Relaxed point defects in PbTa2O6 (Pnma)

Each is one defect in a periodic cell, named by the atoms that it adds and removes. Nearby atoms may have rearranged, and its site needn't be the most stable one. Unless it was free, the lattice is the bulk crystal's, which may come from another functional.

O in place of one Pb atom (O49Pb7Ta16, charge -4), loosely relaxed in r2SCAN:
72
Lattice="0 7.6558 -5.704 0 7.6558 5.704 11.0602 0 0" pbc="T T T"
Ta 4.001 7.669 -5.405
O 8.712 7.292 -4.911
O 5.838 7.392 -4.431
O 0.228 7.398 -4.042
O 3.139 7.321 -3.645
O 9.483 9.569 -3.532
Ta 9.47 7.689 -3.097
Pb 5.961 9.574 -2.941
O 9.285 5.77 -2.738
O 1.615 9.567 -2.748
Ta 1.524 7.587 -2.62
Ta 1.531 11.554 -2.615
Ta 1.469 3.529 -2.521
Pb 4.982 5.683 -2.547
O 1.425 5.713 -2.122
O 7.868 3.467 -2.016
O 7.866 8.011 -2.016
O 7.872 11.128 -2.015
O 10.692 3.79 -1.623
O 10.748 7.843 -1.619
O 10.75 11.293 -1.618
O 5.316 3.554 -1.186
O 5.249 7.911 -1.179
O 5.253 11.228 -1.182
O 2.612 3.735 -0.906
O 6.952 5.735 -0.749
O 2.334 7.915 -0.728
O 2.337 11.217 -0.729
O 6.954 13.409 -0.747
Ta 7.138 3.85 -0.207
Pb 10.798 5.691 -0.211
Ta 7.065 7.629 -0.217
Ta 7.065 11.524 -0.226
Pb 10.788 13.452 -0.209
O 4.027 5.772 -0.02
O 4.025 13.366 -0.036
O 7.179 1.916 0.198
Pb 0.321 9.57 0.158
O 7.151 9.571 0.178
Ta 4.004 3.81 0.298
Ta 3.881 7.683 0.343
Ta 3.883 11.458 0.345
O 4.082 1.913 0.796
O 8.719 4.194 0.79
O 8.659 7.296 0.797
O 4.203 9.57 0.755
O 8.659 11.844 0.795
O 5.844 4.086 1.273
O 5.811 7.397 1.291
O 5.808 11.743 1.288
O 0.233 4.084 1.663
O 0.198 7.482 1.667
O 0.197 11.66 1.665
O 1.799 9.57 1.975
O 3.144 4.156 2.063
O 3.135 7.352 2.103
O 3.13 11.791 2.096
O 9.538 9.569 2.178
Ta 9.48 3.789 2.606
Ta 9.448 7.632 2.61
Pb 6.01 9.577 2.644
Ta 9.445 11.504 2.609
O 9.29 5.712 2.965
Pb 4.973 5.811 3.147
Ta 1.47 7.958 3.185
O 1.429 5.769 3.579
O 7.87 8.012 3.69
O 10.695 7.695 4.082
O 1.148 9.572 4.196
O 5.314 7.934 4.518
O 2.605 7.749 4.803
Ta 7.133 7.648 5.497

O in place of one Pb atom (O49Pb7Ta16, charge +1, atomic moments summing to 0.9 μB), loosely relaxed in r2SCAN:
72
Lattice="0 7.6558 -5.704 0 7.6558 5.704 11.0602 0 0" pbc="T T T"
Ta 4.002 7.705 -5.509
O 8.673 7.108 -4.808
O 5.852 7.376 -4.488
O 0.224 7.325 -4.05
O 9.367 9.571 -3.886
O 3.171 7.285 -3.731
Ta 9.468 7.54 -3.036
O 1.706 9.571 -2.981
Pb 5.963 9.572 -2.972
Pb 5.069 5.759 -2.714
Ta 1.595 7.661 -2.707
Ta 1.594 11.483 -2.708
Ta 1.613 3.833 -2.628
O 9.41 5.723 -2.564
O 1.486 5.742 -2.103
O 7.978 3.43 -1.955
O 7.958 8.057 -1.98
O 7.958 11.081 -1.979
O 10.874 3.624 -1.667
O 10.811 8.009 -1.696
O 10.81 11.134 -1.695
O 5.416 3.49 -1.176
O 5.313 7.943 -1.225
O 5.313 11.201 -1.228
O 2.546 3.456 -0.957
O 2.366 7.976 -0.853
O 2.363 11.158 -0.85
O 7.007 5.795 -0.836
O 7.01 13.346 -0.837
Ta 7.167 4.04 -0.236
Pb 10.851 5.634 -0.163
O 3.975 5.726 -0.192
Ta 7.145 7.674 -0.171
Ta 7.145 11.467 -0.169
O 3.973 13.413 -0.195
Pb 10.844 13.509 -0.159
Ta 4.002 3.778 0.195
Ta 3.943 7.674 0.183
Pb 0.479 9.573 0.171
O 7.214 9.571 0.228
Ta 3.943 11.465 0.182
O 7.56 1.914 0.348
O 9.011 1.915 0.395
O 4.077 9.57 0.718
O 4.153 1.913 0.789
O 8.672 4.379 0.895
O 8.678 7.262 0.882
O 8.679 11.881 0.883
O 5.852 4.102 1.219
O 5.799 7.38 1.214
O 5.798 11.76 1.212
O 0.243 7.376 1.588
O 0.243 11.763 1.587
O 0.223 4.159 1.654
O 3.171 4.199 1.973
O 3.153 7.279 1.968
O 3.151 11.865 1.965
O 9.642 9.57 2.072
O 1.61 9.571 2.559
Ta 9.466 3.945 2.668
Ta 9.526 7.715 2.653
Pb 5.935 9.569 2.699
Ta 9.525 11.423 2.655
Pb 5.068 5.722 2.993
O 9.407 5.761 3.14
Ta 1.612 7.651 3.076
O 1.49 5.741 3.6
O 7.978 8.054 3.747
O 10.874 7.859 4.037
O 5.417 7.998 4.528
O 2.546 8.028 4.747
Ta 7.168 7.445 5.467

O in place of one Pb atom (O49Pb7Ta16, charge -3, atomic moments summing to 0.9 μB), loosely relaxed in r2SCAN:
72
Lattice="0 7.6558 -5.704 0 7.6558 5.704 11.0602 0 0" pbc="T T T"
Ta 4.018 7.673 -5.404
O 8.712 7.286 -4.893
O 5.839 7.39 -4.441
O 0.229 7.383 -4.031
O 3.142 7.321 -3.648
O 9.497 9.569 -3.501
Ta 9.475 7.687 -3.085
Pb 5.978 9.575 -2.951
O 1.607 9.568 -2.76
O 9.32 5.753 -2.706
Pb 5.007 5.679 -2.569
Ta 1.533 7.593 -2.627
Ta 1.536 11.55 -2.624
Ta 1.474 3.61 -2.533
O 1.433 5.694 -2.114
O 7.884 3.461 -2.02
O 7.862 7.997 -2.017
O 7.865 11.14 -2.017
O 10.719 3.698 -1.635
O 10.755 7.847 -1.604
O 10.756 11.29 -1.604
O 1.141 1.916 -1.336
O 5.327 3.549 -1.187
O 5.242 7.914 -1.18
O 5.244 11.227 -1.182
O 2.622 3.652 -0.93
O 6.954 5.732 -0.749
O 2.324 7.914 -0.742
O 2.326 11.219 -0.743
O 6.955 13.41 -0.748
Ta 7.15 3.845 -0.213
Pb 10.766 5.681 -0.213
Ta 7.062 7.627 -0.221
Ta 7.061 11.523 -0.227
Pb 10.756 13.46 -0.214
O 3.993 5.754 -0.052
O 3.992 13.384 -0.057
O 7.188 1.915 0.205
Pb 0.335 9.568 0.156
O 7.142 9.571 0.174
Ta 4.019 3.808 0.298
Ta 3.875 7.676 0.319
Ta 3.876 11.463 0.321
O 4.086 1.913 0.802
O 8.714 4.201 0.81
O 8.652 7.289 0.802
O 4.147 9.569 0.76
O 8.653 11.851 0.8
O 5.841 4.09 1.265
O 5.788 7.393 1.276
O 5.788 11.745 1.275
O 0.206 7.433 1.644
O 0.205 11.708 1.643
O 0.23 4.102 1.675
O 3.141 4.159 2.056
O 3.114 7.338 2.082
O 1.733 9.57 2.101
O 9.552 9.569 2.136
O 3.11 11.804 2.078
Ta 9.479 3.795 2.617
Ta 9.454 7.641 2.594
Ta 9.451 11.496 2.593
Pb 5.992 9.574 2.651
O 9.322 5.73 3
Pb 5 5.811 3.133
Ta 1.475 7.878 3.173
O 1.434 5.788 3.588
O 7.884 8.019 3.684
O 10.72 7.788 4.07
O 5.327 7.937 4.517
O 2.62 7.831 4.777
Ta 7.149 7.649 5.491

Ta in place of one O atom (O47Pb8Ta17, charge +1), loosely relaxed in r2SCAN:
72
Lattice="0 7.6558 -5.704 0 7.6558 5.704 11.0602 0 0" pbc="T T T"
Ta 4.011 7.725 -5.527
O 8.706 7.333 -4.811
O 5.811 7.39 -4.492
O 0.272 7.304 -4.009
O 3.238 7.288 -3.694
O 9.699 9.536 -3.507
Pb 5.985 9.611 -3.081
Ta 9.576 7.639 -3
O 1.687 9.583 -2.927
O 9.381 5.716 -2.667
Pb 5.119 5.79 -2.704
Ta 1.687 7.702 -2.697
Ta 1.575 3.881 -2.649
Ta 1.555 11.587 -2.626
O 7.895 3.479 -2.007
O 7.989 8.026 -1.955
O 7.916 11.106 -1.984
O 1.525 5.726 -1.906
O 10.772 3.536 -1.613
O 10.831 11.279 -1.622
O 10.916 7.761 -1.502
O 5.306 7.983 -1.313
O 5.225 3.598 -1.218
O 5.279 11.258 -1.226
O 2.321 3.416 -0.813
O 2.392 11.178 -0.843
O 7.019 13.416 -0.777
O 7.023 5.752 -0.706
Pb 10.093 5.568 -0.265
Ta 7.022 3.833 -0.231
O 3.678 5.76 -0.159
Ta 7.081 7.673 -0.238
Ta 7.102 11.531 -0.204
Pb 10.646 13.366 -0.154
O 3.898 13.457 -0.198
Ta 1.776 6.706 -0.074
Ta 3.964 7.891 0.124
Pb 0.589 9.545 0.131
O 7.11 1.913 0.16
Pb 0.379 1.988 0.178
Ta 3.885 3.794 0.215
O 7.109 9.602 0.217
Ta 3.945 11.558 0.199
O 4.069 1.933 0.792
O 4.068 9.688 0.808
O 8.687 11.859 0.831
O 8.569 4.066 0.916
O 8.616 7.336 0.862
O 5.712 4.139 1.214
O 5.705 7.416 1.192
O 5.778 11.821 1.225
O 0.324 7.324 1.502
O 0.248 4.064 1.596
O 0.243 11.84 1.688
O 2.971 7.212 1.813
O 3.118 4.21 2.009
O 3.124 11.926 2.012
O 9.598 9.552 2.108
Ta 9.467 7.652 2.614
Pb 5.94 9.594 2.612
Ta 9.461 11.398 2.607
Ta 9.481 3.767 2.68
O 1.642 9.6 2.676
O 9.445 5.73 2.974
Pb 5.122 5.758 2.994
Ta 1.581 7.687 3.089
O 1.47 5.779 3.619
O 7.967 8.009 3.705
O 10.854 7.924 3.991
O 5.317 7.953 4.467
O 2.444 8.059 4.815
Ta 7.166 7.625 5.512

Ta in place of one O atom (O47Pb8Ta17, charge +3), loosely relaxed in r2SCAN:
72
Lattice="0 7.6558 -5.704 0 7.6558 5.704 11.0602 0 0" pbc="T T T"
Ta 3.98 7.69 -5.47
O 8.713 7.32 -4.896
O 5.788 7.388 -4.46
O 0.25 7.316 -4.038
O 3.164 7.287 -3.664
O 9.616 9.564 -3.599
Ta 9.501 7.668 -3.069
Pb 5.972 9.617 -3.025
O 1.696 9.566 -2.802
O 9.368 5.724 -2.686
Pb 5.125 5.767 -2.676
Ta 1.58 7.686 -2.68
Ta 1.57 3.832 -2.648
Ta 1.556 11.573 -2.626
O 7.883 3.451 -2.034
O 7.913 8.036 -2.032
O 7.883 11.144 -2.005
O 1.509 5.776 -1.857
O 10.766 3.543 -1.628
O 10.769 7.915 -1.612
O 10.779 11.267 -1.617
O 5.317 7.972 -1.254
O 5.232 3.582 -1.226
O 5.237 11.228 -1.19
O 2.326 3.489 -0.786
O 2.327 11.222 -0.796
O 6.984 13.412 -0.755
O 7.062 5.753 -0.722
Pb 10.116 5.589 -0.307
Ta 7.162 7.678 -0.268
Ta 7.049 3.839 -0.223
O 3.758 5.769 -0.178
Ta 7.072 11.527 -0.189
O 3.884 13.449 -0.191
Pb 10.637 13.396 -0.174
Ta 1.927 6.509 0.009
Pb 0.361 9.622 0.098
O 7.115 1.915 0.155
Pb 0.327 2.006 0.158
Ta 3.928 3.721 0.244
O 7.123 9.587 0.191
Ta 3.895 11.57 0.206
Ta 4.158 7.885 0.285
O 4.057 1.917 0.822
O 8.726 7.375 0.794
O 3.949 9.649 0.797
O 8.683 11.845 0.813
O 8.623 4.107 0.852
O 5.728 4.125 1.202
O 5.817 7.357 1.226
O 5.75 11.78 1.242
O 0.644 7.3 1.299
O 0.261 4.027 1.615
O 0.247 11.827 1.676
O 3.099 4.21 1.994
O 3.174 7.193 1.982
O 9.645 9.558 2.041
O 3.112 11.933 2.035
Ta 9.393 7.681 2.634
Ta 9.447 11.422 2.592
Ta 9.451 3.774 2.664
O 1.673 9.605 2.689
Pb 5.965 9.648 2.73
O 9.461 5.758 2.889
Pb 5.167 5.744 3.053
Ta 1.673 7.665 3.111
O 1.451 5.778 3.603
O 7.908 8.025 3.68
O 10.877 7.913 3.857
O 5.281 7.948 4.504
O 2.427 8.061 4.851
Ta 7.109 7.627 5.531

Ta in place of one O atom (O47Pb8Ta17, charge +5), loosely relaxed in r2SCAN:
72
Lattice="0 7.6558 -5.704 0 7.6558 5.704 11.0602 0 0" pbc="T T T"
Ta 3.928 7.512 -5.504
O 8.644 7.299 -4.893
O 5.777 7.37 -4.53
O 0.271 7.367 -4.129
O 3.239 7.538 -3.624
O 9.599 9.569 -3.613
Pb 6.393 9.574 -3.402
Ta 9.469 7.66 -3.112
O 1.84 9.57 -2.989
O 9.469 5.738 -2.725
Ta 1.482 7.501 -2.65
Ta 1.485 11.639 -2.651
Ta 1.548 3.798 -2.579
Pb 5.192 5.867 -2.641
Ta 3.71 9.568 -2.169
O 7.849 3.53 -2.096
O 1.508 5.726 -2.03
O 7.943 7.947 -2.012
O 7.946 11.196 -2.008
O 10.856 7.932 -1.676
O 10.857 11.207 -1.678
O 10.802 3.556 -1.612
O 5.023 8.192 -1.4
O 5.021 10.947 -1.401
O 5.208 3.52 -1.191
O 2.544 8.161 -0.999
O 2.541 10.977 -0.998
O 2.396 3.404 -0.776
O 6.892 5.786 -0.812
O 6.89 13.354 -0.811
Ta 7.106 3.899 -0.29
O 3.82 5.775 -0.222
Pb 10.614 5.757 -0.169
Ta 7.188 7.665 -0.228
Ta 7.191 11.474 -0.226
O 3.825 13.365 -0.214
Pb 10.618 13.382 -0.171
O 7.137 1.914 -0.029
O 7.137 9.571 0.128
Pb 0.365 1.914 0.193
Ta 3.931 3.974 0.198
Pb 0.312 9.57 0.228
Ta 3.928 7.695 0.371
Ta 3.927 11.444 0.368
O 8.646 4.184 0.809
O 8.69 7.307 0.799
O 3.976 9.569 0.846
O 8.691 11.835 0.802
O 5.716 7.39 1.067
O 5.716 11.746 1.067
O 5.775 4.115 1.171
O 0.273 4.116 1.575
O 0.265 7.409 1.654
O 0.264 11.733 1.656
O 3.084 7.236 2.017
O 3.082 11.903 2.015
O 3.238 3.948 2.077
O 9.595 9.57 2.086
Ta 9.471 3.82 2.592
Ta 9.485 7.68 2.649
Ta 9.489 11.458 2.649
O 1.671 9.569 2.697
Pb 5.947 9.57 2.802
O 9.471 5.745 2.973
Pb 5.188 5.616 3.066
Ta 1.547 7.686 3.123
O 7.848 7.952 3.607
O 1.51 5.757 3.675
O 10.8 7.923 4.09
O 5.205 7.969 4.517
O 2.394 8.078 4.93
Ta 7.103 7.584 5.415

Ta in place of one O atom (O47Pb8Ta17, charge +7), loosely relaxed in r2SCAN:
72
Lattice="0 7.6558 -5.704 0 7.6558 5.704 11.0602 0 0" pbc="T T T"
Ta 3.942 7.662 -5.491
O 8.709 7.352 -5.093
O 5.752 7.392 -4.52
O 3.144 7.224 -3.652
O 9.62 9.588 -3.595
O 0.102 7.415 -3.291
Ta 9.253 7.664 -3.34
Pb 5.877 9.612 -3.046
O 9.198 5.741 -2.883
O 1.717 9.576 -2.923
Pb 5.223 5.752 -2.684
Ta 1.541 3.883 -2.595
Ta 1.79 7.719 -2.51
Ta 1.583 11.529 -2.538
O 7.883 3.459 -2.06
O 7.797 11.143 -2.087
O 7.943 8.043 -2.016
O 10.829 11.311 -1.86
O 10.702 3.613 -1.652
O 1.375 5.773 -1.47
O 5.255 3.582 -1.28
O 5.248 7.939 -1.258
O 5.2 11.249 -1.202
O 2.323 3.473 -0.788
O 2.358 11.166 -0.825
O 6.941 13.42 -0.816
O 7.071 5.755 -0.717
O 2.298 7.971 -0.657
Pb 9.867 5.716 -0.512
Ta 7.061 3.809 -0.282
Ta 7.086 7.703 -0.267
Pb 10.612 13.32 -0.297
O 3.7 5.762 -0.17
Ta 7.05 11.539 -0.223
O 3.828 13.435 -0.167
O 7.104 1.911 0.145
Pb 0.299 2.119 0.119
O 7.074 9.604 0.141
Ta 4.008 3.678 0.179
Ta 4.086 7.833 0.261
Ta 3.922 11.553 0.26
Pb 0.421 9.63 0.396
Ta 1.77 5.798 0.552
O 8.717 11.804 0.692
O 4.011 1.908 0.845
O 8.678 4.115 0.779
O 8.631 7.395 0.821
O 4.012 9.62 0.839
O 5.715 4.09 1.18
O 5.739 7.401 1.214
O 5.751 11.801 1.218
O 0.521 4.415 1.264
O 0.51 7.143 1.327
O 0.247 11.839 1.664
O 2.919 4.417 1.781
O 2.937 7.111 1.81
O 9.667 9.546 2.031
O 3.072 11.951 2.07
Ta 9.417 11.428 2.529
Ta 9.301 3.81 2.606
Ta 9.337 7.666 2.609
O 1.583 9.632 2.64
Pb 5.935 9.63 2.618
Pb 5.169 5.706 3.032
O 9.394 5.748 2.96
Ta 1.57 7.687 3.164
O 1.493 5.774 3.616
O 7.825 8.049 3.595
O 10.834 7.903 3.868
O 5.207 7.956 4.454
O 2.387 8.088 4.836
Ta 6.977 7.655 5.394

Ta in place of one O atom (O47Pb8Ta17, charge -1), loosely relaxed in r2SCAN:
72
Lattice="0 7.6558 -5.704 0 7.6558 5.704 11.0602 0 0" pbc="T T T"
Ta 3.923 7.685 -5.371
O 8.68 7.317 -4.956
O 5.796 7.382 -4.473
O 0.238 7.322 -4.017
O 3.137 7.275 -3.665
O 9.588 9.584 -3.675
Ta 9.517 7.653 -3.151
Pb 6.022 9.588 -3.058
O 1.701 9.604 -2.848
O 9.368 5.729 -2.713
Pb 5.021 5.821 -2.663
Ta 1.574 3.844 -2.631
Ta 1.55 11.525 -2.641
Ta 1.607 7.695 -2.327
O 7.899 3.475 -2.026
O 7.933 8.034 -2.041
O 7.921 11.133 -2.008
O 1.567 5.665 -1.822
O 10.717 8.035 -1.679
O 10.808 11.247 -1.663
O 10.767 3.543 -1.612
O 5.354 7.966 -1.329
O 5.248 3.57 -1.238
O 5.272 11.239 -1.229
O 2.363 3.401 -0.798
O 2.374 11.218 -0.819
O 6.977 13.41 -0.809
O 7.025 5.756 -0.746
Pb 10.177 5.641 -0.317
Ta 7.113 7.676 -0.277
Ta 7.048 3.85 -0.245
Ta 7.099 11.539 -0.212
O 3.919 13.441 -0.178
O 3.837 5.73 -0.14
Pb 10.693 13.402 -0.113
O 7.127 1.916 0.138
Ta 1.885 6.582 0.055
Ta 3.989 7.862 0.125
Pb 0.577 9.455 0.124
Ta 3.928 3.768 0.222
O 7.128 9.606 0.172
Ta 3.943 11.539 0.195
Pb 0.41 1.907 0.261
O 4.106 1.922 0.828
O 8.686 7.371 0.81
O 4.07 9.669 0.804
O 8.687 11.856 0.816
O 8.599 4.148 0.855
O 5.754 4.128 1.209
O 5.8 7.407 1.187
O 5.787 11.81 1.222
O 0.362 7.331 1.529
O 0.244 4.083 1.577
O 0.252 11.847 1.698
O 3.077 7.266 1.927
O 3.103 4.224 1.985
O 3.117 11.896 2.013
O 9.595 9.562 2.112
Ta 9.484 3.779 2.639
Ta 9.468 7.661 2.611
Pb 5.921 9.588 2.622
Ta 9.472 11.413 2.606
O 1.659 9.584 2.72
O 9.434 5.746 2.941
Pb 5.106 5.809 2.996
Ta 1.614 7.646 3.132
O 1.474 5.77 3.632
O 7.916 8.002 3.64
O 10.836 7.929 4.002
O 5.266 7.943 4.485
O 2.396 8.04 4.905
Ta 7.068 7.641 5.444

Ta in place of one O atom (O47Pb8Ta17, charge -3), loosely relaxed in r2SCAN:
72
Lattice="0 7.6558 -5.704 0 7.6558 5.704 11.0602 0 0" pbc="T T T"
Ta 3.928 7.769 -5.456
O 8.667 7.31 -4.881
O 5.841 7.327 -4.488
O 0.216 7.355 -4.061
Ta 3.204 9.57 -3.588
O 3.341 7.378 -3.452
O 9.602 9.57 -3.47
Pb 6.016 9.565 -3.233
Ta 9.464 7.67 -3.087
Pb 5.115 5.796 -2.751
Ta 1.573 3.839 -2.713
O 9.386 5.705 -2.733
Ta 1.51 7.601 -2.625
Ta 1.507 11.548 -2.612
O 1.368 9.574 -2.506
O 1.464 5.694 -2.15
O 7.899 3.456 -2.062
O 7.942 7.91 -1.979
O 7.933 11.226 -1.995
O 10.816 3.562 -1.732
O 10.736 7.777 -1.577
O 10.732 11.363 -1.572
O 5.279 7.85 -1.205
O 5.275 11.283 -1.21
O 5.276 3.418 -1.145
O 2.472 3.479 -1.009
O 6.98 5.719 -0.769
O 2.362 7.923 -0.775
O 2.358 11.215 -0.769
O 6.98 13.414 -0.772
Ta 7.114 3.843 -0.252
Pb 10.607 5.733 -0.237
Ta 7.108 7.62 -0.222
Ta 7.107 11.507 -0.23
Pb 10.599 13.413 -0.233
O 7.197 1.913 0.144
O 3.816 5.713 0.076
Pb 0.392 9.571 0.137
O 7.161 9.567 0.144
O 3.819 13.425 0.078
Ta 3.937 3.723 0.239
Ta 3.942 7.65 0.213
Ta 3.944 11.497 0.213
Pb 0.957 1.912 0.289
O 4.088 9.568 0.748
O 8.676 4.174 0.82
O 8.69 7.274 0.791
O 8.689 11.86 0.783
O 5.841 4.152 1.214
O 5.818 11.75 1.243
O 5.818 7.383 1.25
O 0.24 7.363 1.53
O 0.242 11.775 1.527
O 0.221 4.142 1.652
O 9.588 9.569 1.999
O 3.205 7.351 2.053
O 3.209 11.782 2.055
O 3.325 4.104 2.241
O 1.572 9.57 2.509
Ta 9.468 3.819 2.619
Ta 9.483 7.687 2.606
Pb 5.881 9.571 2.618
Ta 9.485 11.454 2.602
Pb 5.11 5.692 2.952
O 9.384 5.78 2.979
Ta 1.572 7.651 2.991
O 1.46 5.794 3.569
O 7.894 8.028 3.643
O 10.814 7.922 3.976
O 5.272 8.068 4.563
O 2.473 8.006 4.694
Ta 7.104 7.632 5.448

Ta in place of one O atom (O47Pb8Ta17, charge +2, atomic moments summing to 0.7 μB), loosely relaxed in r2SCAN:
72
Lattice="0 7.6558 -5.704 0 7.6558 5.704 11.0602 0 0" pbc="T T T"
Ta 3.995 7.717 -5.507
O 8.707 7.322 -4.863
O 5.804 7.389 -4.487
O 0.262 7.297 -4.02
O 3.199 7.29 -3.688
O 9.656 9.544 -3.564
Pb 5.978 9.614 -3.062
Ta 9.522 7.644 -3.034
O 1.693 9.568 -2.842
O 9.368 5.717 -2.686
Pb 5.132 5.785 -2.697
Ta 1.632 7.691 -2.698
Ta 1.578 3.862 -2.64
Ta 1.565 11.584 -2.623
O 7.883 3.458 -2.03
O 7.939 8.031 -2.003
O 7.899 11.117 -1.995
O 1.51 5.763 -1.857
O 10.768 3.54 -1.621
O 10.821 7.843 -1.564
O 10.806 11.257 -1.613
O 5.322 7.979 -1.296
O 5.226 3.597 -1.227
O 5.259 11.245 -1.209
O 2.326 3.444 -0.799
O 2.356 11.201 -0.808
O 6.998 13.412 -0.779
O 7.038 5.752 -0.725
Pb 10.111 5.572 -0.283
Ta 7.043 3.844 -0.229
Ta 7.13 7.672 -0.247
Ta 7.087 11.529 -0.2
Pb 10.632 13.383 -0.159
O 3.893 13.457 -0.198
O 3.701 5.77 -0.141
Ta 1.843 6.63 0.001
O 7.118 1.914 0.141
Pb 0.481 9.575 0.103
Pb 0.351 1.991 0.157
Ta 3.908 3.768 0.223
Ta 4.091 7.898 0.203
O 7.123 9.592 0.202
Ta 3.924 11.571 0.204
O 4.07 1.932 0.803
O 8.678 7.349 0.822
O 4.022 9.677 0.805
O 8.687 11.85 0.818
O 8.598 4.084 0.885
O 5.727 4.134 1.205
O 5.768 7.376 1.206
O 5.769 11.807 1.232
O 0.418 7.302 1.457
O 0.258 4.042 1.615
O 0.248 11.836 1.687
O 3.037 7.224 1.876
O 3.116 4.199 2.011
O 3.12 11.937 2.026
O 9.64 9.553 2.069
Ta 9.451 7.654 2.62
Ta 9.449 11.402 2.597
Ta 9.465 3.758 2.674
O 1.654 9.612 2.692
Pb 5.963 9.62 2.679
O 9.457 5.733 2.936
Pb 5.153 5.752 3.016
Ta 1.607 7.681 3.105
O 1.465 5.777 3.622
O 7.947 8.008 3.675
O 10.853 7.924 3.955
O 5.3 7.954 4.476
O 2.435 8.064 4.835
Ta 7.142 7.629 5.508

Ta in place of one O atom (O47Pb8Ta17, charge +4, atomic moments summing to 0.9 μB), loosely relaxed in r2SCAN:
72
Lattice="0 7.6558 -5.704 0 7.6558 5.704 11.0602 0 0" pbc="T T T"
Ta 3.932 7.549 -5.488
O 8.644 7.301 -4.899
O 5.79 7.361 -4.52
O 0.265 7.36 -4.14
O 3.247 7.577 -3.585
O 9.609 9.569 -3.618
Pb 6.355 9.571 -3.379
Ta 9.455 7.666 -3.115
O 1.742 9.569 -3.015
O 9.469 5.741 -2.738
Pb 5.173 5.827 -2.67
Ta 1.462 7.517 -2.66
Ta 1.463 11.623 -2.659
Ta 1.582 3.813 -2.61
Ta 3.677 9.569 -2.249
O 7.863 3.534 -2.093
O 1.509 5.736 -2.037
O 7.948 7.943 -2.005
O 7.951 11.199 -2.003
O 10.837 7.922 -1.673
O 10.837 11.216 -1.675
O 10.799 3.568 -1.618
O 5.078 8.127 -1.353
O 5.075 11.016 -1.355
O 5.208 3.524 -1.19
O 2.528 8.178 -1.003
O 2.526 10.96 -1.001
O 2.399 3.417 -0.785
O 6.895 5.779 -0.819
O 6.894 13.362 -0.818
Ta 7.102 3.895 -0.292
Pb 10.605 5.749 -0.186
Ta 7.163 7.657 -0.222
Ta 7.168 11.484 -0.22
Pb 10.607 13.391 -0.187
O 3.816 5.763 -0.124
O 3.821 13.375 -0.115
O 7.13 1.914 -0.037
O 7.139 9.571 0.12
Pb 0.384 1.916 0.163
Ta 3.935 3.936 0.215
Pb 0.302 9.57 0.231
Ta 3.955 7.737 0.303
Ta 3.955 11.401 0.303
O 8.646 4.181 0.803
O 8.682 7.307 0.798
O 8.685 11.836 0.8
O 4.023 9.569 0.952
O 5.733 7.382 1.108
O 5.735 11.753 1.109
O 5.788 4.123 1.182
O 0.268 4.122 1.564
O 0.27 7.407 1.642
O 0.271 11.736 1.645
O 3.097 7.26 2.007
O 3.098 11.88 2.008
O 3.248 3.905 2.119
O 9.601 9.57 2.075
Ta 9.458 3.815 2.589
Ta 9.493 7.678 2.645
Ta 9.497 11.46 2.647
O 1.647 9.57 2.709
Pb 5.937 9.57 2.772
Pb 5.172 5.655 3.039
O 9.471 5.742 2.959
Ta 1.58 7.672 3.091
O 7.862 7.948 3.612
O 1.51 5.748 3.666
O 10.799 7.912 4.084
O 5.206 7.964 4.518
O 2.395 8.064 4.92
Ta 7.099 7.59 5.415

Ta in place of one O atom (O47Pb8Ta17, charge +6, atomic moments summing to 0.7 μB), relaxed in r2SCAN:
72
Lattice="0 7.6558 -5.704 0 7.6558 5.704 11.0602 0 0" pbc="T T T"
Ta 3.921 7.46 -5.547
O 8.637 7.285 -4.885
O 5.749 7.424 -4.533
O 0.262 7.367 -4.138
O 3.258 7.643 -3.664
O 9.547 9.569 -3.602
Pb 6.486 9.571 -3.317
Ta 9.471 7.649 -3.117
O 1.824 9.57 -2.957
O 9.459 5.74 -2.704
Pb 5.224 5.891 -2.651
Ta 1.478 7.515 -2.673
Ta 1.48 11.625 -2.673
Ta 1.54 3.798 -2.587
O 7.847 3.52 -2.084
O 1.525 5.742 -2.06
Ta 3.697 9.568 -2.085
O 7.917 7.953 -2.027
O 7.92 11.187 -2.026
O 10.868 7.935 -1.69
O 10.868 11.203 -1.692
O 10.804 3.564 -1.613
O 5.037 8.202 -1.379
O 5.036 10.937 -1.381
O 5.203 3.523 -1.2
O 2.56 8.169 -0.996
O 2.56 10.968 -0.996
O 2.391 3.404 -0.783
O 6.885 5.783 -0.791
O 6.883 13.358 -0.792
Ta 7.104 3.889 -0.283
O 3.808 5.804 -0.262
O 3.808 13.335 -0.259
Pb 10.62 5.766 -0.182
Ta 7.19 7.662 -0.221
Ta 7.192 11.479 -0.221
Pb 10.623 13.373 -0.183
O 7.165 1.914 0.03
O 7.138 9.571 0.128
Pb 0.346 1.914 0.172
Ta 3.922 4.024 0.156
Pb 0.297 9.57 0.232
Ta 3.934 7.693 0.398
Ta 3.935 11.446 0.396
O 8.64 4.199 0.817
O 8.694 7.306 0.802
O 3.97 9.569 0.846
O 8.695 11.836 0.803
O 5.72 7.388 1.081
O 5.72 11.749 1.08
O 5.749 4.059 1.17
O 0.264 4.116 1.566
O 0.257 7.408 1.655
O 0.257 11.734 1.656
O 3.257 3.844 2.038
O 3.092 7.223 2.026
O 3.09 11.916 2.024
O 9.59 9.569 2.096
Ta 9.474 3.832 2.586
Ta 9.48 7.681 2.653
O 1.671 9.569 2.684
Ta 9.483 11.457 2.652
Pb 5.96 9.571 2.792
O 9.459 5.743 2.997
Pb 5.22 5.592 3.053
Ta 1.54 7.686 3.116
O 1.525 5.742 3.645
O 7.845 7.963 3.62
O 10.803 7.917 4.09
O 5.201 7.965 4.507
O 2.389 8.078 4.922
Ta 7.102 7.596 5.422
